Relaxed structures from a DFT study of one Ne atom in organosilicate glass (SiCOH) with one methyl group to each Si (modelled as Si22C22O33H66)

They can include metastable forms, forms that only their symmetry keeps from distorting, and reference structures, such as a clean host or a free molecule. Many lattices were held, and may come from another functional. Learned potentials proposed many of the starting structures, and made any amorphous part.

A cell of the film with one added Ne (22 C, 66 H, 1 Ne, 33 O and 22 Si atoms), relaxed in r2SCAN+rVV10:
144
Lattice="11.7805 -0.0868 0.4694 -0.0951 12.0112 -0.5051 0.4679 -0.5009 11.1745" pbc="T T T"
O 1.09 5.556 0.052
O 0.877 10.729 0.312
C 10.495 0.211 0.587
H 10.945 1.209 0.6
H 7.929 9.346 0.727
Si 2.464 10.801 0.68
Si 2.562 5.673 0.753
H 2.782 1.221 0.937
H 5.504 8.848 0.944
H 10.177 3.514 1.032
O 2.792 7.227 1.142
C 8.806 8.81 1.103
H 7.235 11.694 1.11
O 7.158 2.722 1.232
H 9.338 5.061 1.2
H 10.142 -0.01 1.6
H 4.219 0.487 1.626
H 8.445 7.926 1.638
C 3.126 0.474 1.659
C 9.614 4.143 1.731
H 5.654 7.316 1.809
H 9.311 9.464 1.816
C 5.269 8.341 1.885
O 2.753 9.757 1.892
H 2.592 3.538 2.014
H 0.796 1.551 2.128
C 6.77 11.853 2.089
C 2.747 4.597 2.24
Si 3.44 8.304 2.19
Si 8.13 3.286 2.421
H 6.34 10.91 2.435
H 6.055 0.561 2.45
H 10.301 4.427 2.534
H 3.781 4.696 2.597
H 2.81 0.776 2.66
H 5.817 8.841 2.69
C 0.168 2.077 2.849
H 0.449 3.134 2.848
H 10.911 1.921 2.986
H 6.832 5.311 2.964
H 2.081 4.874 3.062
H 11.273 9.068 3.121
Ne 11.776 6.352 3.241
O 8.616 1.978 3.284
C 7.131 4.406 3.508
O 9.238 11.534 3.464
Si 8.07 0.535 3.791
H 6.224 3.902 3.856
C 3.043 7.833 3.934
H 9.787 8.482 3.893
C 10.678 9.1 4.041
H 1.961 7.764 4.093
H 3.484 6.864 4.19
H 3.43 11.201 4.193
H 7.694 4.712 4.397
H 4.671 0.523 4.516
Si 0.276 1.375 4.537
Si 10.279 10.834 4.509
O 11.656 11.694 4.521
H 3.44 8.57 4.642
H 11.268 8.642 4.841
H 7.511 8.874 4.907
H 0.558 4.939 5.095
H 4.085 4.854 5.082
C 4.079 -0.038 5.245
O 7.345 0.731 5.238
O 1.747 1.595 5.179
H 1.394 9.862 5.405
H 6.639 10.344 5.363
H 4.676 11.482 5.43
C 7.149 9.461 5.761
O 10.929 2.02 5.913
H 5.461 5.574 5.938
O 9.597 10.899 5.997
C 1.045 4.993 6.076
C 4.516 5.037 6.071
H 1.69 5.877 6.076
Si 2.914 1.048 6.169
H 1.67 4.102 6.187
H 6.413 8.851 6.292
O 6.205 2.831 6.362
H 7.693 6.563 6.398
C 1.09 9.663 6.438
Si 7.188 1.574 6.601
H 3.831 5.685 6.624
H 1.255 8.602 6.643
O 3.626 2.381 6.761
Si 8.565 9.961 6.841
Si 4.823 3.456 6.959
H 11.794 9.76 6.98
O 8.604 2.098 7.134
Si 10.197 2.325 7.324
H 8.271 5.149 7.288
O 9.403 8.673 7.345
O 2.251 0.236 7.412
C 7.983 6.199 7.39
O 10.378 3.911 7.626
Si 1.983 10.779 7.593
O 6.502 0.619 7.723
O 10.825 6.503 7.675
Si 11.523 5.038 7.834
H 5.2 7.845 7.855
O 3.464 10.189 7.95
H 7.105 6.249 8.039
Si 9.394 7.201 8.033
O 8.062 10.798 8.149
H 10.715 0.251 8.524
O 4.984 3.738 8.549
H 1.497 7.71 8.518
C 10.855 1.32 8.708
H 11.924 1.498 8.863
H 2.856 6.618 8.862
C 5.387 8.247 8.855
H 7.729 3.788 8.972
H 6.469 8.354 8.986
O 1.159 11 8.974
Si 6.989 -0.162 9.065
Si 4.537 9.865 9.129
H 2.145 2.85 9.241
O 5.626 11.076 9.179
C 2.005 7.147 9.307
O 12.097 4.854 9.353
H 3.036 1.353 9.536
H 10.331 1.572 9.634
O 9.33 7.394 9.648
H 5.04 7.501 9.577
C 2.854 2.361 9.917
Si 4.414 3.333 10.021
C 8.009 3.732 10.026
H 2.395 7.859 10.037
H 9.101 3.682 10.08
Si 0.834 5.944 10.066
O 7.573 0.88 10.151
O 11.273 9.077 10.349
H 7.695 4.672 10.499
O 3.788 9.818 10.56
Si 12.077 10.44 10.735
O 5.565 2.478 10.792
O 4.159 4.732 10.829
H 2.358 2.28 10.891
Si 7.186 2.309 10.853
Si 10.335 7.843 10.854
H 10.099 -0.269 11.091
O 11.326 6.597 11.21

A cell of the film (22 C, 66 H, 33 O and 22 Si atoms), relaxed in r2SCAN+rVV10:
143
Lattice="11.7805 -0.0868 0.4694 -0.0951 12.0112 -0.5051 0.4679 -0.5009 11.1745" pbc="T T T"
O 1.079 5.553 0.013
O 0.853 10.753 0.278
C 10.461 0.211 0.535
H 10.906 1.21 0.538
Si 2.547 5.663 0.719
H 7.91 9.315 0.727
Si 2.438 10.807 0.658
H 5.483 8.92 0.897
H 2.812 1.229 0.958
H 10.223 3.583 1.138
O 2.799 7.219 1.088
C 8.797 8.788 1.093
H 7.259 11.686 1.087
O 7.205 2.713 1.209
H 9.305 5.089 1.231
H 10.109 -0.003 1.55
H 8.453 7.903 1.637
C 3.112 0.463 1.678
H 4.206 0.451 1.686
H 5.656 7.36 1.706
C 9.6 4.199 1.797
C 5.258 8.376 1.821
H 9.307 9.449 1.796
O 2.711 9.741 1.854
H 2.534 3.549 2.015
H 0.765 1.507 2.088
Si 3.433 8.302 2.137
C 6.781 11.855 2.058
C 2.692 4.611 2.226
H 6.076 0.571 2.403
Si 8.121 3.29 2.434
H 6.336 10.919 2.402
H 10.237 4.537 2.622
H 3.713 4.711 2.617
H 5.804 8.854 2.641
H 2.768 0.757 2.673
C 0.142 2.044 2.805
H 0.42 3.101 2.787
H 10.883 1.882 2.951
H 1.999 4.91 3.019
H 6.753 5.273 2.955
H 11.274 9.054 3.093
O 8.614 1.981 3.294
O 9.24 11.526 3.443
C 7.055 4.369 3.498
Si 8.071 0.528 3.776
H 6.148 3.836 3.803
C 3.06 7.819 3.884
H 9.79 8.467 3.868
H 1.983 7.688 4.039
C 10.681 9.084 4.014
H 3.558 6.882 4.152
H 3.413 11.204 4.164
H 7.574 4.676 4.413
H 4.668 0.518 4.513
Si 0.261 1.366 4.502
Si 10.279 10.818 4.486
O 11.655 11.681 4.505
H 3.408 8.588 4.583
H 11.273 8.627 4.813
H 7.494 8.887 4.883
H 0.518 4.982 5.045
O 1.734 1.604 5.135
H 4.076 4.866 5.097
C 4.059 -0.042 5.229
O 7.336 0.706 5.22
H 1.349 9.884 5.365
H 6.617 10.346 5.365
H 4.64 11.469 5.424
C 7.135 9.461 5.747
O 10.913 2.012 5.875
C 1.019 5.01 6.02
H 5.439 5.579 5.98
H 1.672 5.889 6.03
O 9.594 10.884 5.972
Si 2.887 1.047 6.139
H 1.639 4.112 6.103
C 4.498 5.032 6.093
O 6.176 2.806 6.326
H 6.408 8.839 6.277
H 7.68 6.558 6.373
C 1.128 9.615 6.403
Si 7.173 1.562 6.574
H 1.429 8.575 6.553
O 3.597 2.374 6.747
H 3.801 5.66 6.654
Si 8.558 9.955 6.821
Si 4.807 3.434 6.949
H 11.823 9.582 7.008
O 8.587 2.107 7.095
Si 10.182 2.324 7.285
H 8.251 5.142 7.266
O 9.391 8.664 7.322
O 2.2 0.233 7.368
C 7.965 6.193 7.366
O 10.37 3.909 7.586
Si 1.968 10.776 7.558
O 6.5 0.613 7.708
O 10.807 6.5 7.665
Si 11.514 5.036 7.796
H 5.147 7.862 7.825
O 3.464 10.238 7.93
H 7.085 6.246 8.012
Si 9.375 7.195 8.015
O 8.064 10.795 8.13
H 10.706 0.249 8.484
O 4.992 3.686 8.542
H 1.461 7.725 8.497
C 10.836 1.32 8.671
H 11.903 1.505 8.832
H 2.835 6.646 8.828
C 5.354 8.26 8.823
H 6.44 8.354 8.937
O 1.124 10.982 8.928
Si 6.994 -0.163 9.049
H 7.732 3.791 8.957
Si 4.526 9.887 9.11
H 2.167 2.777 9.226
O 5.634 11.081 9.175
O 12.106 4.843 9.307
C 1.978 7.16 9.279
H 3.068 1.292 9.552
H 10.305 1.566 9.595
O 9.299 7.395 9.627
H 5.011 7.516 9.55
C 2.874 2.305 9.917
Si 4.423 3.295 10.018
C 8.017 3.735 10.009
Si 0.82 5.938 10.026
H 2.361 7.869 10.016
O 7.589 0.882 10.126
H 9.11 3.69 10.06
O 11.252 9.066 10.334
H 7.701 4.673 10.484
O 3.769 9.842 10.536
Si 12.049 10.439 10.699
Si 7.207 2.307 10.839
O 5.585 2.468 10.802
O 4.147 4.699 10.809
Si 10.314 7.83 10.831
H 2.37 2.235 10.887
H 10.065 -0.281 11.038
O 11.301 6.574 11.164

A cell of the film with one added Ne (22 C, 66 H, 1 Ne, 33 O and 22 Si atoms), relaxed in r2SCAN+rVV10:
144
Lattice="11.9226 0.101 -0.072 0.0994 11.7058 -0.0318 -0.0716 -0.0326 11.9666" pbc="T T T"
O 4.606 4.737 -0.029
O 2.22 3.635 0.116
O 0.769 1.418 0.236
O 6.161 0.21 0.381
Si 4.578 0.588 0.451
O 4.425 2.191 0.485
Si 3.715 3.63 0.762
Si 10.075 10.586 0.826
O 7.026 4.592 1.054
H 2.972 8.73 1.115
O 8.462 10.626 1.083
O 10.568 0.348 1.201
H 4.552 7.933 1.18
H 3.077 6.982 1.378
Si 11.781 1.379 1.506
H 8.041 7.474 1.473
H 8.406 2.039 1.558
H 0.245 5.575 1.57
C 3.546 7.942 1.616
H 11.943 9.235 1.643
Si 7.283 11.611 1.603
H 10.439 8.312 1.728
O 11.126 2.831 1.804
O 4.07 11.663 1.787
C 10.874 9.304 1.88
C 7.845 1.48 2.313
O 9.329 4.663 2.298
Si 7.796 5.185 2.35
C 7.729 7.023 2.418
C 3.692 3.984 2.567
C 0.11 5.319 2.627
H 6.707 7.355 2.626
H 7.031 2.125 2.659
O 6.378 10.843 2.74
Si 10.772 4.095 2.754
H 3.325 4.992 2.783
H 1.377 11.401 2.8
H 10.775 9.552 2.943
C 0.861 0.693 3.007
H 4.713 3.926 2.96
H 1.079 5 3.02
H 3.069 3.269 3.114
H 11.73 6.328 3.086
H 8.519 1.303 3.159
H 1.704 1.368 3.191
H 8.368 7.415 3.217
Si 4.819 11.155 3.156
Si 3.625 8.276 3.431
O 7.058 4.516 3.647
O 4.076 9.831 3.684
H 0.251 0.665 3.915
H 1.206 8.559 3.865
O 4.784 7.326 4.096
H 5.088 1.679 4.163
O 10.729 3.555 4.295
C 2.037 8.029 4.345
H 1.779 6.967 4.403
C 4.64 0.738 4.498
H 3.603 0.944 4.784
Si 7.199 4.787 5.248
H 11.5 7.575 5.156
H 5.175 0.411 5.395
H 9.752 7.33 5.398
H 2.122 8.403 5.373
Ne 1.879 3.283 5.452
O 8.766 4.703 5.64
O 6.743 6.315 5.553
Si 5.377 7.188 5.607
H 6.347 9.427 5.616
Si 10.141 3.852 5.782
H 5.155 3.585 5.909
C 10.7 7.558 5.899
H 9.254 1.578 6.082
H 6.584 2.544 6.054
H 0.156 11.375 6.061
C 6.21 3.563 6.199
H 1.914 11.242 6.186
H 10.624 8.558 6.338
C 5.76 8.841 6.331
O 4.258 6.354 6.454
O 11.172 4.809 6.605
H 4.844 9.4 6.555
C 9.838 2.279 6.688
C 1.011 11.567 6.717
H 0.984 0.943 6.905
H 10.763 1.777 6.983
Si 10.999 6.311 7.221
H 6.351 8.739 7.247
H 6.275 3.798 7.266
H 3.742 1.197 7.555
H 9.269 2.486 7.602
H 2.241 4.388 7.888
Si 3.926 6.162 8.034
O 0.983 9.052 7.976
H 3.863 3.694 8.062
O 0.435 6.495 8.147
H 4.83 11.567 8.139
H 8.311 11.303 8.18
O 9.735 6.306 8.255
Si 0.846 10.635 8.298
C 3.21 4.51 8.383
C 4.218 0.787 8.453
O 2.908 7.342 8.486
H 4.981 1.501 8.783
O 5.319 6.376 8.847
Si 1.35 7.683 8.777
O 11.327 11.019 8.928
O 9.941 8.787 9.078
O 7.617 7.579 9.223
O 2.036 11.023 9.335
C 8.517 11.287 9.255
Si 9.216 7.354 9.383
H 5.209 9.496 9.412
H 6.019 3.697 9.497
H 3.053 4.402 9.462
H 8.524 0.619 9.625
Si 10.037 10.319 9.63
H 11.179 2.9 9.714
Si 2.983 0.482 9.786
H 0.21 4.29 9.775
H 7.647 10.86 9.766
Si 6.165 7.289 9.892
H 7.704 3.882 10.013
O 2.165 1.854 10.087
C 11.768 3.579 10.341
C 5.327 8.868 10.3
C 6.689 3.658 10.361
C 1.144 7.874 10.597
H 4.328 8.691 10.709
H 6.68 2.638 10.762
H 0.145 8.209 10.887
H 1.859 8.626 10.948
H 5.897 9.44 11.041
H 11.1 4.005 11.097
H 10.718 6.539 11.144
C 9.643 6.721 11.06
H 1.365 6.934 11.117
O 3.829 11.671 11.108
Si 1.226 2.568 11.21
O 6.399 6.4 11.237
O 10.278 10.218 11.234
H 9.126 5.781 11.275
Si 6.135 4.85 11.654
H 9.358 7.442 11.831

A cell of the film with one added Ne (22 C, 66 H, 1 Ne, 33 O and 22 Si atoms), relaxed in r2SCAN+rVV10:
144
Lattice="11.9226 0.101 -0.072 0.0994 11.7058 -0.0318 -0.0716 -0.0326 11.9666" pbc="T T T"
O 4.596 4.741 -0.023
O 2.213 3.634 0.125
O 0.768 1.413 0.238
O 6.159 0.215 0.405
Si 4.576 0.593 0.471
O 4.422 2.196 0.498
Si 3.707 3.635 0.771
Si 10.064 10.584 0.831
O 7.012 4.592 1.063
H 2.982 8.762 1.128
O 8.455 10.62 1.112
O 10.556 0.351 1.191
H 4.56 7.96 1.19
H 3.083 7.012 1.379
Si 11.772 1.376 1.503
H 0.222 5.581 1.54
H 8.048 7.473 1.474
H 8.406 2.033 1.58
C 3.554 7.969 1.625
H 11.947 9.238 1.62
Si 7.279 11.61 1.629
H 10.445 8.313 1.725
O 11.122 2.831 1.799
O 4.065 11.674 1.808
C 10.882 9.304 1.873
C 7.848 1.477 2.338
O 9.321 4.659 2.296
Si 7.79 5.187 2.353
C 7.733 7.026 2.42
C 3.683 4 2.574
C 0.099 5.328 2.599
H 6.714 7.365 2.627
H 7.038 2.125 2.689
Si 10.769 4.099 2.744
H 3.327 5.015 2.777
O 6.369 10.845 2.763
H 1.358 11.39 2.796
H 10.798 9.549 2.938
C 0.841 0.68 3.008
H 4.704 3.938 2.968
H 1.073 5.015 2.984
H 3.053 3.299 3.131
H 11.72 6.337 3.06
H 8.526 1.297 3.181
H 1.682 1.353 3.206
H 8.375 7.416 3.217
Si 4.812 11.165 3.178
Si 3.628 8.288 3.443
O 7.054 4.523 3.654
O 4.064 9.847 3.71
H 0.221 0.644 3.91
H 1.208 8.55 3.873
O 4.795 7.344 4.1
H 5.091 1.691 4.175
O 10.739 3.568 4.288
H 1.788 6.958 4.399
C 2.04 8.022 4.351
C 4.642 0.754 4.516
Ne 8.846 10.469 4.646
H 3.607 0.963 4.806
H 11.5 7.577 5.158
Si 7.204 4.798 5.253
H 5.181 0.429 5.412
H 9.751 7.343 5.409
H 2.12 8.387 5.383
O 8.774 4.712 5.634
O 6.751 6.326 5.558
Si 5.389 7.204 5.611
H 6.361 9.442 5.615
Si 10.147 3.858 5.775
H 5.165 3.595 5.924
C 10.702 7.563 5.905
H 9.255 1.582 6.058
H 6.596 2.556 6.065
H 0.157 11.366 6.076
C 6.221 3.574 6.21
H 1.914 11.232 6.203
H 10.636 8.562 6.348
C 5.779 8.855 6.336
O 4.266 6.376 6.457
O 11.177 4.81 6.604
H 4.867 9.417 6.569
C 9.838 2.279 6.67
C 1.012 11.561 6.732
H 0.986 0.937 6.915
H 10.762 1.775 6.963
Si 11.001 6.31 7.223
H 6.379 8.75 7.245
H 6.291 3.811 7.277
H 3.756 1.184 7.572
H 9.268 2.481 7.584
H 2.266 4.375 7.824
H 3.889 3.696 8.048
Si 3.929 6.163 8.034
O 0.987 9.049 7.992
O 0.434 6.492 8.154
H 8.321 11.286 8.152
H 4.84 11.554 8.163
O 9.734 6.3 8.255
Si 0.848 10.631 8.314
C 3.216 4.503 8.352
C 4.228 0.776 8.472
O 2.907 7.334 8.498
H 4.99 1.49 8.803
Si 1.35 7.677 8.788
O 5.318 6.37 8.855
O 11.329 11.013 8.946
O 9.941 8.779 9.081
O 7.617 7.572 9.226
C 8.514 11.278 9.23
H 3.025 4.385 9.424
Si 9.216 7.346 9.384
H 5.212 9.493 9.409
O 2.038 11.021 9.351
H 6.01 3.695 9.506
H 8.515 0.612 9.594
Si 10.028 10.312 9.63
H 11.183 2.889 9.711
H 7.637 10.854 9.731
Si 2.988 0.477 9.802
H 0.211 4.281 9.77
Si 6.165 7.286 9.897
H 7.695 3.88 10.022
O 2.174 1.853 10.097
C 11.769 3.571 10.338
C 5.329 8.868 10.3
C 6.68 3.657 10.37
C 1.142 7.865 10.609
H 4.33 8.696 10.71
H 6.671 2.638 10.771
H 0.143 8.199 10.898
H 1.857 8.617 10.961
H 5.902 9.441 11.038
H 11.098 3.997 11.09
H 10.719 6.526 11.142
C 9.645 6.71 11.06
H 1.364 6.925 11.128
O 3.829 11.67 11.129
Si 1.226 2.564 11.214
O 6.396 6.4 11.245
O 10.245 10.213 11.236
H 9.126 5.77 11.274
Si 6.126 4.851 11.661
H 9.362 7.43 11.833

A cell of the film with one added Ne (22 C, 66 H, 1 Ne, 33 O and 22 Si atoms), relaxed in r2SCAN+rVV10:
144
Lattice="11.9226 0.101 -0.072 0.0994 11.7058 -0.0318 -0.0716 -0.0326 11.9666" pbc="T T T"
O 4.583 4.755 0.034
O 0.726 1.415 0.187
O 2.211 3.615 0.183
O 6.188 0.241 0.437
Si 4.601 0.604 0.48
O 4.436 2.205 0.535
Si 3.708 3.633 0.822
Si 10.067 10.574 0.846
O 7.045 4.554 1.013
H 2.916 8.731 1.13
O 8.46 10.612 1.132
O 10.569 0.331 1.228
H 4.499 7.937 1.171
H 3.029 6.981 1.383
H 8.023 7.457 1.429
Si 11.783 1.372 1.487
H 0.225 5.582 1.533
C 3.499 7.942 1.62
H 11.945 9.212 1.627
H 8.451 2.001 1.739
H 10.441 8.29 1.719
Si 7.286 11.593 1.667
O 11.133 2.824 1.795
O 4.07 11.656 1.794
C 10.879 9.28 1.875
O 9.332 4.651 2.281
Si 7.796 5.165 2.314
C 7.712 7.003 2.373
C 7.856 1.425 2.451
C 3.688 3.99 2.627
C 0.107 5.325 2.592
H 6.686 7.325 2.576
Si 10.78 4.093 2.735
H 1.408 11.398 2.749
H 7.046 2.074 2.801
H 3.339 5.006 2.834
O 6.354 10.802 2.766
H 10.79 9.518 2.941
C 0.901 0.692 2.963
H 4.71 3.922 3.015
H 1.084 5.014 2.971
H 1.752 1.362 3.123
H 11.727 6.331 3.056
H 3.057 3.291 3.185
H 8.343 7.404 3.175
Si 4.797 11.137 3.17
H 8.499 1.197 3.31
Si 3.599 8.266 3.436
O 7.056 4.507 3.617
O 4.029 9.827 3.693
H 0.313 0.669 3.886
H 1.187 8.52 3.894
O 4.784 7.333 4.076
H 5.071 1.663 4.176
O 10.748 3.563 4.28
H 1.777 6.935 4.433
C 2.026 7.999 4.369
C 4.623 0.722 4.511
H 3.586 0.927 4.797
H 11.461 7.605 5.14
Si 7.205 4.787 5.216
H 5.159 0.396 5.409
H 9.717 7.363 5.413
H 2.117 8.378 5.394
O 6.747 6.313 5.52
O 8.774 4.712 5.603
Si 5.39 7.197 5.582
H 6.386 9.426 5.581
Si 10.151 3.87 5.762
H 5.167 3.584 5.895
C 10.674 7.588 5.897
H 6.597 2.543 6.024
H 9.26 1.599 6.092
H 0.17 11.422 6.103
C 6.225 3.561 6.176
H 1.926 11.281 6.234
H 10.609 8.585 6.343
C 5.794 8.848 6.301
O 4.27 6.378 6.441
H 4.887 9.418 6.527
O 11.177 4.837 6.579
C 9.847 2.307 6.687
C 1.023 11.607 6.764
H 1 0.982 6.96
H 10.772 1.807 6.985
H 6.3 3.792 7.244
Si 10.996 6.332 7.207
H 6.388 8.741 7.214
H 3.73 1.178 7.553
H 9.281 2.528 7.599
H 2.257 4.404 7.834
H 3.878 3.712 8.023
Si 3.933 6.181 8.018
O 0.997 9.081 7.993
O 0.435 6.523 8.124
H 8.305 11.221 8.142
H 4.816 11.546 8.131
O 9.737 6.305 8.249
C 3.219 4.522 8.345
Si 0.853 10.66 8.335
C 4.219 0.774 8.445
O 2.91 7.355 8.473
H 4.995 1.483 8.752
O 5.321 6.394 8.838
Si 1.354 7.697 8.77
O 11.326 11.024 8.958
O 9.958 8.775 9.097
O 7.626 7.575 9.237
C 8.504 11.253 9.219
H 3.047 4.398 9.42
Si 9.225 7.343 9.389
H 5.234 9.508 9.421
O 2.036 11.046 9.383
H 8.496 0.598 9.546
H 5.827 3.709 9.507
Si 10.029 10.312 9.638
H 11.245 2.995 9.657
H 7.635 10.836 9.739
Si 3.007 0.495 9.805
H 0.332 4.346 9.766
H 7.547 3.889 9.888
Si 6.168 7.291 9.896
O 2.215 1.881 10.111
C 11.84 3.642 10.31
C 6.563 3.66 10.314
C 5.341 8.876 10.308
C 1.148 7.863 10.594
H 6.587 2.636 10.702
H 4.338 8.707 10.711
H 0.148 8.193 10.887
H 11.166 4.085 11.049
H 1.862 8.612 10.954
H 10.725 6.51 11.144
C 9.65 6.691 11.059
H 1.371 6.918 11.103
H 5.913 9.439 11.054
O 3.878 11.694 11.117
Si 1.242 2.581 11.214
O 6.38 6.39 11.237
O 10.242 10.224 11.246
H 9.133 5.746 11.262
Ne 9.17 2.34 11.393
Si 6.102 4.842 11.651
H 9.362 7.401 11.838

A cell of the film with one added Ne (22 C, 66 H, 1 Ne, 33 O and 22 Si atoms), relaxed in r2SCAN+rVV10:
144
Lattice="11.9226 0.101 -0.072 0.0994 11.7058 -0.0318 -0.0716 -0.0326 11.9666" pbc="T T T"
O 2.214 3.651 0.103
O 0.738 1.455 0.231
O 6.175 0.247 0.397
Ne 1.509 10.452 0.355
Si 4.589 0.609 0.451
O 4.417 2.209 0.493
Si 3.706 3.65 0.755
Si 10.075 10.567 0.869
O 7.012 4.596 1.049
H 3.035 8.725 1.091
O 8.458 10.639 1.093
O 10.586 0.325 1.227
H 4.594 7.895 1.187
H 3.095 6.979 1.366
Si 11.761 1.405 1.505
H 0.242 5.564 1.538
H 8.001 7.497 1.454
H 8.423 2.047 1.591
C 3.582 7.93 1.606
Si 7.288 11.629 1.621
O 11.057 2.842 1.776
H 10.344 8.306 1.817
H 11.883 9.169 1.754
O 4.069 11.669 1.774
C 10.814 9.283 1.963
C 7.862 1.487 2.344
O 9.315 4.715 2.298
Si 7.773 5.211 2.341
C 7.684 7.048 2.398
C 3.686 4.023 2.557
C 0.111 5.31 2.595
H 6.659 7.371 2.596
H 7.053 2.135 2.699
Si 10.749 4.112 2.733
O 6.372 10.86 2.748
H 3.323 5.034 2.761
H 1.381 11.486 2.847
H 4.71 3.968 2.945
C 0.857 0.78 3.019
H 1.077 4.973 2.981
H 10.697 9.552 3.019
H 3.066 3.317 3.12
H 11.752 6.324 3.058
Si 4.808 11.164 3.15
H 8.539 1.299 3.186
H 1.694 1.468 3.176
H 8.312 7.45 3.201
Si 3.637 8.276 3.42
O 7.044 4.537 3.642
O 4.065 9.839 3.671
H 1.214 8.544 3.848
H 0.251 0.778 3.931
O 4.802 7.343 4.094
H 5.049 1.694 4.152
O 10.715 3.565 4.272
C 2.046 8.015 4.326
H 1.793 6.951 4.377
C 4.61 0.75 4.488
H 3.569 0.944 4.767
H 11.495 7.558 5.137
Si 7.192 4.8 5.243
H 5.144 0.432 5.389
H 9.746 7.325 5.389
H 2.128 8.382 5.356
O 8.757 4.694 5.636
O 6.759 6.332 5.554
Si 5.392 7.204 5.605
H 6.353 9.446 5.615
Si 10.13 3.842 5.765
H 5.138 3.608 5.897
C 10.699 7.545 5.885
H 9.243 1.564 6.042
H 6.562 2.557 6.03
H 0.144 11.33 6.093
C 6.194 3.577 6.185
H 1.902 11.207 6.216
H 10.634 8.544 6.327
C 5.77 8.856 6.332
O 4.273 6.361 6.443
O 11.162 4.79 6.594
H 4.853 9.412 6.56
C 9.83 2.259 6.654
C 0.999 11.534 6.745
H 0.969 0.912 6.921
H 10.757 1.755 6.938
Si 11.002 6.296 7.205
H 6.365 8.755 7.245
H 6.262 3.801 7.255
H 3.724 1.206 7.54
H 9.265 2.456 7.572
H 2.28 4.366 7.831
Si 3.941 6.158 8.021
O 0.974 9.032 8.027
H 3.904 3.692 8.062
O 0.453 6.468 8.109
H 4.823 11.581 8.116
O 9.751 6.306 8.254
Si 0.851 10.617 8.337
H 8.329 11.319 8.263
C 4.211 0.8 8.433
C 3.231 4.501 8.357
O 2.916 7.333 8.471
H 4.976 1.517 8.753
O 5.329 6.377 8.839
Si 1.356 7.642 8.778
O 11.347 11.012 8.993
O 9.955 8.781 9.104
O 7.63 7.574 9.215
O 2.061 11.012 9.349
C 8.543 11.288 9.336
H 3.04 4.395 9.431
Si 9.227 7.346 9.387
H 5.24 9.51 9.403
H 6.016 3.701 9.49
H 8.565 0.614 9.718
H 11.193 2.911 9.675
H 0.229 4.298 9.729
Si 10.057 10.301 9.686
Si 2.996 0.488 9.782
H 7.672 10.866 9.848
Si 6.176 7.291 9.882
H 7.7 3.877 10.012
O 2.165 1.85 10.091
C 11.778 3.595 10.301
C 5.344 8.875 10.289
C 6.683 3.659 10.356
C 1.163 7.741 10.605
H 4.34 8.706 10.688
H 6.668 2.639 10.758
H 0.2 8.147 10.928
H 11.103 4.032 11.044
H 1.948 8.396 10.995
H 5.913 9.437 11.038
C 9.639 6.699 11.063
H 1.302 6.754 11.063
O 3.867 11.691 11.094
Si 1.22 2.584 11.197
O 6.402 6.404 11.23
H 10.714 6.517 11.155
H 9.12 5.758 11.268
O 10.303 10.165 11.288
Si 6.129 4.856 11.645
H 9.349 7.415 11.837
O 4.527 4.718 11.923
